Relaxed structures from a DFT study of these cases:
- tricarbonyl(trimethylenemethane)ruthenium adsorbed on a full inhibitor layer of acetylacetone (enol) (bound by Hacac + OH* → C5H7O2* + H2O; 3.0 per nm²) on hydroxylated monoclinic ZrO2(-111), with 4.5 bridging OH per nm²
- the reaction O-H* + Ru(tmm)(CO)3 → O-Ru(CO)3(tmm·H)* (Ru(tmm)(CO)3 = tricarbonyl(trimethylenemethane)ruthenium) at a full inhibitor layer of acetylacetone (enol) (bound by Hacac + OH* → C5H7O2* + H2O; 3.0 per nm²) on hydroxylated monoclinic ZrO2(-111), with 4.5 bridging OH per nm²
- the reaction Ru(tmm)(CO)3 → Ru(tmm)(CO)2* + CO (Ru(tmm)(CO)3 = tricarbonyl(trimethylenemethane)ruthenium) at a full inhibitor layer of acetylacetone (enol) (bound by Hacac + OH* → C5H7O2* + H2O; 3.0 per nm²) on hydroxylated monoclinic ZrO2(-111), with 4.5 bridging OH per nm²
- the reaction [C5H7O2]* + Ru(tmm)(CO)3 → [C5H7O2]Ru(tmm)(CO)2* + CO (Ru(tmm)(CO)3 = tricarbonyl(trimethylenemethane)ruthenium) at a full inhibitor layer of acetylacetone (enol) (bound by Hacac + OH* → C5H7O2* + H2O; 3.0 per nm²) on hydroxylated monoclinic ZrO2(-111), with 4.5 bridging OH per nm²
- tricarbonyl(trimethylenemethane)ruthenium adsorbed on a full inhibitor layer of acetylacetone (enol) (bound by Hacac + OH* → C5H7O2* + H2O; 3.0 per nm²), less one molecule per cell, on hydroxylated monoclinic ZrO2(-111), with 4.5 bridging OH per nm²
- the reaction O-H* + Ru(tmm)(CO)3 → O-Ru(CO)3(tmm·H)* (Ru(tmm)(CO)3 = tricarbonyl(trimethylenemethane)ruthenium) at a full inhibitor layer of acetylacetone (enol) (bound by Hacac + OH* → C5H7O2* + H2O; 3.0 per nm²), less one molecule per cell, on hydroxylated monoclinic ZrO2(-111), with 4.5 bridging OH per nm²
- the reaction Ru(tmm)(CO)3 → Ru(tmm)(CO)2* + CO (Ru(tmm)(CO)3 = tricarbonyl(trimethylenemethane)ruthenium) at a full inhibitor layer of acetylacetone (enol) (bound by Hacac + OH* → C5H7O2* + H2O; 3.0 per nm²), less one molecule per cell, on hydroxylated monoclinic ZrO2(-111), with 4.5 bridging OH per nm²
- the reaction [C5H7O2]* + Ru(tmm)(CO)3 → [C5H7O2]Ru(tmm)(CO)2* + CO (Ru(tmm)(CO)3 = tricarbonyl(trimethylenemethane)ruthenium) at a full inhibitor layer of acetylacetone (enol) (bound by Hacac + OH* → C5H7O2* + H2O; 3.0 per nm²), less one molecule per cell, on hydroxylated monoclinic ZrO2(-111), with 4.5 bridging OH per nm²

They can include metastable forms and reference structures, such as a clean host or a free molecule. Learned potentials proposed many of the starting structures, and made any amorphous part.

A slab (C22H36O84RuZr36), relaxed in r2SCAN+rVV10 with the first 45 atoms held:
179
Lattice="11.9703 0 0 -4.9808 11.1149 0 0 0 30" pbc="T T F"
H 0.136 2.003 6.001
H 6.455 5.707 6.001
H 0.808 9.414 6
H 7.439 2.711 6.131
H 1.79 6.416 6.131
H -3.862 10.115 6.135
O -0.314 2.757 6.399
O 6.005 6.461 6.4
O 0.357 10.167 6.4
O 7.946 3.331 6.665
O 2.297 7.037 6.664
O -3.355 10.739 6.665
O 10.665 0.424 7.316
O 5.014 4.129 7.315
O -0.636 7.834 7.316
O 4.149 0.677 7.63
O 8.146 0.699 7.563
Zr 9.684 2.355 7.648
O -1.501 4.382 7.631
O 2.496 4.404 7.561
Zr 4.033 6.059 7.648
O -3.155 8.109 7.562
O 4.819 8.087 7.63
Zr -1.617 9.764 7.648
Zr 3.741 2.632 8.046
Zr -1.91 6.337 8.046
Zr 4.411 10.042 8.046
Zr 6.226 0.108 8.101
Zr 0.575 3.813 8.1
Zr 6.894 7.518 8.101
O 1.751 2.014 8.175
O 8.07 5.719 8.178
O 2.42 9.424 8.178
Zr 0.501 0.4 8.405
Zr 6.821 4.106 8.405
Zr 1.17 7.811 8.405
O 5.89 2.14 8.743
O 0.24 5.845 8.743
O 6.559 9.55 8.743
O -0.659 2.231 9.026
O 5.661 5.936 9.027
O 0.01 9.641 9.027
O 8.57 3.07 9.241
O 2.919 6.775 9.241
O -2.731 10.48 9.241
O 3.803 3.023 9.978
O -1.84 6.73 9.983
O 4.464 10.416 9.98
O 6.679 0.182 10.318
O 1.028 3.901 10.314
O 7.35 7.603 10.309
O 0.24 0.314 10.545
O 6.564 4.019 10.546
O 0.918 7.735 10.546
Zr 5.555 2.037 10.842
Zr 6.228 9.439 10.838
Zr -0.093 5.747 10.861
O 4.251 0.463 11.024
O -1.404 4.174 11.025
O 4.912 7.872 11.029
Zr -0.278 2.341 11.187
Zr 6.051 6.043 11.167
Zr 0.389 9.751 11.191
Zr 8.631 3.555 11.256
Zr 2.973 7.251 11.272
Zr -2.677 10.975 11.255
O 9.739 1.723 11.422
O 4.099 5.433 11.432
O -1.552 9.155 11.435
Zr 8.426 0.149 11.561
Zr 2.771 3.87 11.56
Zr -2.853 7.564 11.568
O 8.137 5.578 11.845
O 1.8 1.876 11.851
O 2.446 9.264 11.91
O 7.301 1.986 12.086
O 1.65 5.705 12.092
O -3.987 9.4 12.072
O 4.512 2.876 12.422
O 5.182 10.293 12.414
O -1.082 6.647 12.453
O -0.211 2.823 13.194
O 6.136 6.547 13.172
O 0.454 10.247 13.249
O 8.997 3.641 13.435
O 3.301 7.316 13.486
O -2.305 11.081 13.457
O 8.093 0.059 13.664
O 2.464 3.776 13.664
O -3.177 7.476 13.666
Zr 1.523 1.774 13.992
Zr 7.875 5.457 13.983
Zr 2.193 9.168 14.038
O 0.219 0.177 14.063
O 6.54 3.891 14.074
Zr 7.727 2.07 14.238
Zr -3.575 9.481 14.226
Zr 2.07 5.757 14.321
Zr 5.238 10.724 14.348
Zr 4.575 3.318 14.357
Zr -1.085 7.009 14.441
O 0.929 7.611 14.37
O 0.124 5.179 14.662
O 6.491 8.919 14.738
O 5.814 1.53 14.803
Zr -1.305 3.597 14.849
Zr 5.086 7.298 14.791
Zr -0.637 11.032 14.845
O 9.763 1.563 14.874
O 4.16 5.273 14.907
O -1.533 9.039 14.909
O 4 9.152 15.034
O 3.31 1.786 15.107
O -2.344 5.486 15.088
O 0.433 2.495 15.641
O 6.835 6.233 15.654
O 1.204 10.127 15.87
O 8.245 3.228 16.048
O -3.3 10.451 16.145
H 1.896 10.766 16.174
O 2.336 6.263 16.417
H 7.306 6.665 16.371
H 0.685 2.624 16.556
H 11.131 0.54 16.743
H 5.816 4.354 16.737
H 4.073 10.53 16.785
O -0.572 7.073 16.893
O 4.913 7.477 16.958
H 6.305 9.881 16.989
H 5.954 2.605 17.088
C 7.779 3.7 17.138
O -1.263 3.833 17.082
C -3.859 11.015 17.129
O 4.046 0.152 17.211
H 2.387 3.548 17.21
C -0.171 8.114 17.25
C 6.643 10.863 17.33
C 8.442 0.041 17.415
H 8.578 1.114 17.391
C 6.306 3.602 17.371
H 0.876 4.456 17.427
C 2.672 5.614 17.458
H 2.893 8.504 17.612
O -3.358 7.869 17.658
C 1.907 4.366 17.766
C 1.868 0.669 18.027
C 3.257 0.74 18.049
C 10.008 4.271 18.043
Ru 0.48 9.674 17.992
C 8.604 4.274 18.099
C 4.73 6.888 18.063
C 3.714 5.963 18.318
H 6.043 3.819 18.405
C 2.455 9.088 18.412
C 2.702 10.541 18.368
H 6.336 11.024 18.362
C -3.006 8.377 18.602
H 1.332 1.159 18.828
H 4.559 2.264 18.775
H 1.945 4.11 18.824
H -0.547 5.583 18.95
H 6.564 1.162 18.976
H 8.142 4.636 19.007
H 6.647 6.672 18.953
C 6.669 0.094 19.15
C 3.855 1.534 19.171
C -1.212 4.771 19.247
C 5.709 7.196 19.16
H 5.924 8.265 19.162
H 3.759 5.439 19.264
H 2.558 8.622 19.39
H -0.584 3.966 19.637
H 3.083 2.047 19.741
C -0.081 9.223 19.657
H 4.417 0.879 19.836
H -1.875 5.118 20.036
H 5.348 6.888 20.14
H 1.642 10.944 20.205
O -0.386 8.909 20.726

A slab (C21H36O83RuZr36), relaxed in r2SCAN+rVV10 with the first 45 atoms held:
177
Lattice="11.9703 0 0 -4.9808 11.1149 0 0 0 30" pbc="T T F"
H 0.136 2.003 6.001
H 6.455 5.707 6.001
H 0.808 9.414 6
H 7.439 2.711 6.131
H 1.79 6.416 6.131
H -3.862 10.115 6.135
O -0.314 2.757 6.399
O 6.005 6.461 6.4
O 0.357 10.167 6.4
O 7.946 3.331 6.665
O 2.297 7.037 6.664
O -3.355 10.739 6.665
O 10.665 0.424 7.316
O 5.014 4.129 7.315
O -0.636 7.834 7.316
O 4.149 0.677 7.63
O 8.146 0.699 7.563
Zr 9.684 2.355 7.648
O -1.501 4.382 7.631
O 2.496 4.404 7.561
Zr 4.033 6.059 7.648
O -3.155 8.109 7.562
O 4.819 8.087 7.63
Zr -1.617 9.764 7.648
Zr 3.741 2.632 8.046
Zr -1.91 6.337 8.046
Zr 4.411 10.042 8.046
Zr 6.226 0.108 8.101
Zr 0.575 3.813 8.1
Zr 6.894 7.518 8.101
O 1.751 2.014 8.175
O 8.07 5.719 8.178
O 2.42 9.424 8.178
Zr 0.501 0.4 8.405
Zr 6.821 4.106 8.405
Zr 1.17 7.811 8.405
O 5.89 2.14 8.743
O 0.24 5.845 8.743
O 6.559 9.55 8.743
O -0.659 2.231 9.026
O 5.661 5.936 9.027
O 0.01 9.641 9.027
O 8.57 3.07 9.241
O 2.919 6.775 9.241
O -2.731 10.48 9.241
O 3.799 3.014 9.98
O -1.844 6.729 9.983
O 4.462 10.406 9.983
O 6.678 0.181 10.315
O 1.026 3.897 10.317
O 7.349 7.603 10.312
O 0.242 0.314 10.543
O 6.562 4.016 10.546
O 0.918 7.733 10.544
Zr 5.553 2.034 10.842
Zr 6.231 9.439 10.842
Zr -0.096 5.746 10.86
O 4.249 0.461 11.033
O -1.401 4.173 11.035
O 4.916 7.875 11.053
Zr -0.28 2.34 11.188
Zr 6.051 6.038 11.169
Zr 0.393 9.747 11.18
Zr 8.629 3.552 11.256
Zr 2.973 7.248 11.27
Zr -2.679 10.967 11.26
O 9.734 1.727 11.406
O 4.093 5.43 11.421
O -1.55 9.153 11.434
Zr 8.428 0.151 11.562
Zr 2.769 3.866 11.562
Zr -2.857 7.567 11.572
O 8.139 5.575 11.846
O 1.791 1.866 11.866
O 2.455 9.26 11.906
O 7.3 1.983 12.087
O 1.648 5.706 12.093
O -3.989 9.405 12.083
O 4.513 2.877 12.424
O -1.087 6.645 12.447
O 5.216 10.345 12.414
O -0.229 2.782 13.209
O 6.118 6.492 13.174
O 0.469 10.251 13.226
O 8.992 3.627 13.435
O 3.299 7.315 13.489
O -2.335 11.068 13.478
O 8.093 0.054 13.659
O 2.456 3.774 13.66
O -3.186 7.464 13.669
Zr 1.513 1.772 14.01
Zr 7.866 5.443 13.982
Zr 2.189 9.162 14.037
O 6.538 3.876 14.097
Zr 7.731 2.06 14.243
O 0.255 0.151 14.28
Zr 2.061 5.753 14.322
Zr -3.57 9.455 14.272
Zr 4.568 3.317 14.36
Zr -1.09 7.001 14.432
O 0.921 7.606 14.356
Zr 5.234 10.705 14.359
O 6.438 8.874 14.622
O 0.117 5.177 14.659
O 5.815 1.519 14.803
Zr 5.074 7.298 14.782
Zr -0.614 11.032 14.806
O 9.755 1.55 14.899
Zr -1.317 3.588 14.87
O 4.141 5.256 14.92
O -1.516 9.04 14.865
O 3.307 1.781 15.101
O -2.349 5.474 15.082
O 3.979 9.167 15.051
O 0.456 2.557 15.65
O 6.836 6.242 15.657
O 1.169 10.101 15.864
O 8.261 3.234 16.049
H 1.864 10.725 16.203
O 2.345 6.336 16.405
H 7.312 6.671 16.372
O -3.485 9.894 16.379
H 0.591 2.479 16.596
H 5.81 4.345 16.748
H 3.947 10.524 16.836
H 11.017 0.348 16.879
O -0.713 7.058 16.895
O 4.902 7.509 16.936
O 3.87 0.035 17.081
H 5.985 2.591 17.054
C 7.784 3.712 17.132
O -1.269 3.825 17.102
H 6.047 9.671 17.074
H 2.297 3.627 17.202
C -0.295 8.098 17.235
C -4.025 10.656 17.229
H 8.428 1.109 17.418
C 6.315 3.587 17.363
H 0.829 4.582 17.398
C 2.663 5.678 17.447
C 6.468 10.612 17.43
C 8.302 0.034 17.452
H 2.788 8.494 17.694
C 1.849 4.464 17.754
C 3.078 0.66 17.891
C 1.705 0.464 17.972
C 4.759 6.894 18.034
Ru 0.352 9.663 17.96
C 8.597 4.304 18.093
C 9.999 4.277 18.055
H 4.228 2.406 18.276
C 3.731 5.986 18.299
H 6.049 3.768 18.403
C 2.549 10.543 18.405
C 2.314 9.09 18.466
H 6.179 10.777 18.468
H 1.167 1.055 18.703
H 6.781 7.106 18.7
C 3.67 1.656 18.836
H 1.867 4.212 18.814
H 6.411 1.176 18.968
H 8.124 4.676 18.991
H -0.56 5.574 18.99
C 6.496 0.107 19.15
C 5.769 7.2 19.102
H 3.779 5.443 19.234
C -1.227 4.758 19.271
H 2.904 2.144 19.432
H 5.641 8.244 19.403
H 4.377 1.152 19.494
H 2.381 8.642 19.456
C -0.328 9.252 19.59
H -0.603 3.947 19.654
H 5.661 6.567 19.981
H -1.896 5.097 20.059
H 1.427 10.96 20.203
O -0.742 8.96 20.628

A slab (C22H36O84RuZr36), relaxed in r2SCAN+rVV10 with the first 45 atoms held:
179
Lattice="11.9703 0 0 -4.9808 11.1149 0 0 0 30" pbc="T T F"
H 0.136 2.003 6.001
H 6.455 5.707 6.001
H 0.808 9.414 6
H 7.439 2.711 6.131
H 1.79 6.416 6.131
H -3.862 10.115 6.135
O -0.314 2.757 6.399
O 6.005 6.461 6.4
O 0.357 10.167 6.4
O 7.946 3.331 6.665
O 2.297 7.037 6.664
O -3.355 10.739 6.665
O 10.665 0.424 7.316
O 5.014 4.129 7.315
O -0.636 7.834 7.316
O 4.149 0.677 7.63
O 8.146 0.699 7.563
Zr 9.684 2.355 7.648
O -1.501 4.382 7.631
O 2.496 4.404 7.561
Zr 4.033 6.059 7.648
O -3.155 8.109 7.562
O 4.819 8.087 7.63
Zr -1.617 9.764 7.648
Zr 3.741 2.632 8.046
Zr -1.91 6.337 8.046
Zr 4.411 10.042 8.046
Zr 6.226 0.108 8.101
Zr 0.575 3.813 8.1
Zr 6.894 7.518 8.101
O 1.751 2.014 8.175
O 8.07 5.719 8.178
O 2.42 9.424 8.178
Zr 0.501 0.4 8.405
Zr 6.821 4.106 8.405
Zr 1.17 7.811 8.405
O 5.89 2.14 8.743
O 0.24 5.845 8.743
O 6.559 9.55 8.743
O -0.659 2.231 9.026
O 5.661 5.936 9.027
O 0.01 9.641 9.027
O 8.57 3.07 9.241
O 2.919 6.775 9.241
O -2.731 10.48 9.241
O 3.797 3.009 9.983
O -1.85 6.718 9.983
O 4.463 10.412 9.984
O 6.676 0.183 10.308
O 1.028 3.894 10.317
O 7.348 7.596 10.317
O 0.245 0.315 10.542
O 6.564 4.018 10.543
O 0.917 7.727 10.543
Zr 5.555 2.032 10.847
Zr 6.228 9.443 10.849
Zr -0.097 5.741 10.856
O 4.245 0.465 11.043
O -1.402 4.167 11.049
O 4.921 7.878 11.068
Zr -0.274 2.337 11.172
Zr 6.051 6.034 11.171
Zr 0.397 9.743 11.165
Zr 8.624 3.54 11.265
Zr 2.973 7.251 11.267
Zr -2.678 10.953 11.262
O 9.74 1.73 11.405
O 4.087 5.438 11.404
O -1.556 9.141 11.421
Zr 8.425 0.162 11.565
Zr 2.778 3.869 11.568
Zr -2.865 7.562 11.576
O 1.801 1.857 11.872
O 8.133 5.556 11.869
O 2.468 9.27 11.885
O 7.296 1.986 12.082
O 1.652 5.703 12.097
O -4 9.403 12.093
O 4.551 2.933 12.432
O -1.101 6.629 12.433
O 5.229 10.374 12.42
O -0.219 2.778 13.196
O 6.093 6.428 13.187
O 0.459 10.236 13.179
O 8.965 3.595 13.489
O 3.313 7.33 13.491
O -2.355 11.026 13.482
O 8.103 0.06 13.667
O 2.453 3.764 13.66
O -3.191 7.458 13.671
Zr 1.526 1.761 14.005
Zr 7.846 5.434 14.005
Zr 2.199 9.17 14.024
Zr 7.726 2.035 14.323
O 6.571 3.847 14.312
Zr 2.081 5.755 14.32
O 0.913 7.584 14.272
Zr -3.579 9.442 14.311
O 0.267 0.167 14.397
Zr 4.569 3.29 14.383
Zr -1.078 7.006 14.405
Zr 5.234 10.705 14.373
O 6.412 8.868 14.571
O 5.765 1.446 14.688
O 0.124 5.187 14.687
Zr -1.259 3.589 14.831
Zr 5.063 7.296 14.793
Zr -0.598 10.987 14.779
O 9.788 1.562 14.945
O 4.116 5.25 14.931
O -1.544 9.005 14.907
O 3.307 1.749 15.08
O -2.35 5.444 15.069
O 3.972 9.199 15.089
O 0.555 2.683 15.677
O 6.859 6.296 15.663
O 1.067 9.94 15.7
H 0.863 9.24 16.329
H 0.511 2.106 16.448
O 7.837 2.472 16.41
O 2.289 6.469 16.367
H 7.296 6.8 16.353
O -3.592 9.765 16.46
O 4.889 7.475 16.922
H 3.036 10.887 16.908
H 10.804 0.286 16.998
O -1.568 3.737 17.025
C -1.468 6.898 16.972
H 5.939 9.605 17.094
O 3.767 0.026 17.17
C -4.147 10.65 17.191
H 2.889 2.98 17.321
H 0.848 4.548 17.333
H 6.512 0.472 17.435
C 8.185 1.805 17.437
C 2.487 5.92 17.501
C 6.344 10.548 17.461
C 7.581 0.462 17.642
C 2.913 0.881 17.61
C 1.528 0.623 17.719
H 4.467 2.344 17.85
O -2.082 6.724 17.901
C 3.388 2.263 17.978
C 4.792 6.745 17.953
C 1.331 5.179 18.082
C 10.077 3.254 18.153
H 0.946 1.348 18.283
C 3.658 5.993 18.259
C 9.108 2.273 18.37
H 0.595 5.923 18.397
H 6.709 6.015 18.454
O 1.32 8.459 18.546
H 6.129 10.639 18.529
H 7.783 0.066 18.635
C 0.519 9.245 18.813
C 5.976 6.711 18.877
H 6.443 7.696 18.924
H 3.125 2.515 19.007
H 1.618 4.596 18.954
H 3.662 5.456 19.198
H 9.105 1.794 19.34
H -0.107 3.341 19.336
H -3.343 9.279 19.292
C -1.132 3.715 19.369
H -1.075 4.802 19.379
Ru -0.747 10.471 19.459
C 5.43 0.745 19.868
H 5.722 6.366 19.878
C -2.463 9.058 19.884
H -2.187 8.016 19.962
H 1.714 0.5 20.259
O 6.122 1.563 20.293
H 10.367 3.369 20.286
C 2.609 0.205 20.792
C -2.087 9.934 20.941
H 2.976 0.891 21.546
H -0.42 8.653 21.516
C -0.762 9.68 21.452
H -0.359 10.349 22.204

A slab (C21H36O83RuZr36), relaxed in r2SCAN+rVV10 with the first 45 atoms held:
177
Lattice="11.9703 0 0 -4.9808 11.1149 0 0 0 30" pbc="T T F"
H 0.136 2.003 6.001
H 6.455 5.707 6.001
H 0.808 9.414 6
H 7.439 2.711 6.131
H 1.79 6.416 6.131
H -3.862 10.115 6.135
O -0.314 2.757 6.399
O 6.005 6.461 6.4
O 0.357 10.167 6.4
O 7.946 3.331 6.665
O 2.297 7.037 6.664
O -3.355 10.739 6.665
O 10.665 0.424 7.316
O 5.014 4.129 7.315
O -0.636 7.834 7.316
O 4.149 0.677 7.63
O 8.146 0.699 7.563
Zr 9.684 2.355 7.648
O -1.501 4.382 7.631
O 2.496 4.404 7.561
Zr 4.033 6.059 7.648
O -3.155 8.109 7.562
O 4.819 8.087 7.63
Zr -1.617 9.764 7.648
Zr 3.741 2.632 8.046
Zr -1.91 6.337 8.046
Zr 4.411 10.042 8.046
Zr 6.226 0.108 8.101
Zr 0.575 3.813 8.1
Zr 6.894 7.518 8.101
O 1.751 2.014 8.175
O 8.07 5.719 8.178
O 2.42 9.424 8.178
Zr 0.501 0.4 8.405
Zr 6.821 4.106 8.405
Zr 1.17 7.811 8.405
O 5.89 2.14 8.743
O 0.24 5.845 8.743
O 6.559 9.55 8.743
O -0.659 2.231 9.026
O 5.661 5.936 9.027
O 0.01 9.641 9.027
O 8.57 3.07 9.241
O 2.919 6.775 9.241
O -2.731 10.48 9.241
O 3.802 3.021 9.979
O -1.845 6.72 9.982
O 4.467 10.42 9.979
O 6.677 0.185 10.309
O 1.029 3.897 10.314
O 7.347 7.599 10.314
O 0.242 0.316 10.543
O 6.562 4.02 10.545
O 0.914 7.726 10.544
Zr 5.556 2.034 10.843
Zr -0.089 5.739 10.847
Zr 6.225 9.444 10.844
O 4.245 0.463 11.02
O -1.401 4.17 11.036
O 4.916 7.874 11.043
Zr -0.278 2.338 11.184
Zr 6.048 6.039 11.182
Zr 0.394 9.746 11.173
Zr 8.626 3.553 11.263
Zr 2.975 7.256 11.269
Zr -2.675 10.967 11.258
O 9.742 1.731 11.425
O 4.094 5.434 11.43
O -1.553 9.145 11.433
Zr 8.424 0.156 11.558
Zr 2.776 3.864 11.563
Zr -2.87 7.565 11.562
O 1.798 1.867 11.863
O 8.129 5.567 11.864
O 2.46 9.269 11.884
O 7.302 1.992 12.076
O 1.653 5.703 12.094
O -3.994 9.407 12.079
O 4.522 2.887 12.428
O -1.1 6.62 12.432
O 5.2 10.329 12.415
O -0.208 2.813 13.207
O 6.112 6.504 13.196
O 0.469 10.268 13.194
O 8.989 3.628 13.477
O 3.323 7.336 13.491
O -2.321 11.063 13.474
O 8.102 0.069 13.653
O 2.462 3.765 13.663
O -3.194 7.467 13.65
Zr 1.542 1.765 14.006
Zr 7.858 5.458 14.012
Zr 2.202 9.178 14.034
O 6.551 3.873 14.148
O 0.242 0.173 14.198
Zr 7.726 2.06 14.268
Zr 2.087 5.763 14.3
O 0.917 7.59 14.271
Zr -3.585 9.467 14.257
Zr 4.573 3.305 14.371
Zr -1.081 7.005 14.377
Zr 5.229 10.72 14.361
O 6.44 8.899 14.647
O 0.145 5.201 14.722
O 5.79 1.504 14.756
Zr -1.269 3.607 14.842
Zr 5.069 7.319 14.817
Zr -0.592 10.997 14.809
O 9.758 1.563 14.939
O 4.125 5.255 14.931
O -1.546 9.011 14.863
O 3.309 1.763 15.141
O -2.334 5.484 15.084
O 3.981 9.201 15.083
O 0.471 2.538 15.652
O 6.817 6.269 15.661
O 1.13 10 15.691
O 8.026 2.948 16.24
O 2.403 6.523 16.344
O -3.458 10.111 16.326
H 7.179 6.513 16.514
H 0.968 9.467 16.482
H 0.73 2.608 16.571
H -1.276 8.027 16.702
H 11.105 0.605 16.77
O -1.335 3.838 17.044
O 4.987 7.626 16.986
H 2.25 3.869 17.092
H 6.098 9.954 17.126
H 7.682 0.361 17.196
H 6.24 1.336 17.181
C -3.946 10.891 17.196
O -0.982 11.01 17.178
H 0.252 7.098 17.259
C 8.087 2.41 17.392
H 0.795 4.815 17.395
C 2.655 5.896 17.429
C 6.539 10.917 17.401
C -0.638 7.664 17.504
C 7.211 1.237 17.659
C 1.832 4.678 17.707
C 3.248 0.715 17.847
H 4.15 2.621 17.79
C 1.855 0.641 17.935
C 4.686 7.158 18.117
C 10.147 3.546 18.175
H -3.004 8.662 18.226
C 3.635 6.257 18.35
H 11.248 0.054 18.427
C 8.967 2.83 18.39
C 3.929 1.857 18.544
H 1.37 1.315 18.631
H 7.114 1.033 18.723
H 1.889 4.371 18.749
C -1.226 7.576 18.8
Ru -0.325 9.435 18.845
C 1.55 9.529 18.793
O 2.692 9.427 18.928
H 4.876 1.546 18.977
H 6.602 7.422 19.033
C -2.345 8.416 19.049
H 3.301 2.306 19.311
H -0.689 4.962 19.3
H 3.604 5.776 19.318
C 5.548 7.595 19.267
H 8.787 2.467 19.393
H -0.108 3.308 19.427
C -1.011 3.924 19.385
H 5.419 8.672 19.397
H 0.67 7.012 19.722
C -0.259 7.553 19.873
H -2.756 8.467 20.05
H 5.292 7.096 20.2
H -1.568 3.79 20.309
C -0.48 10.503 20.386
H -0.62 7.581 20.895
O -0.576 11.05 21.396
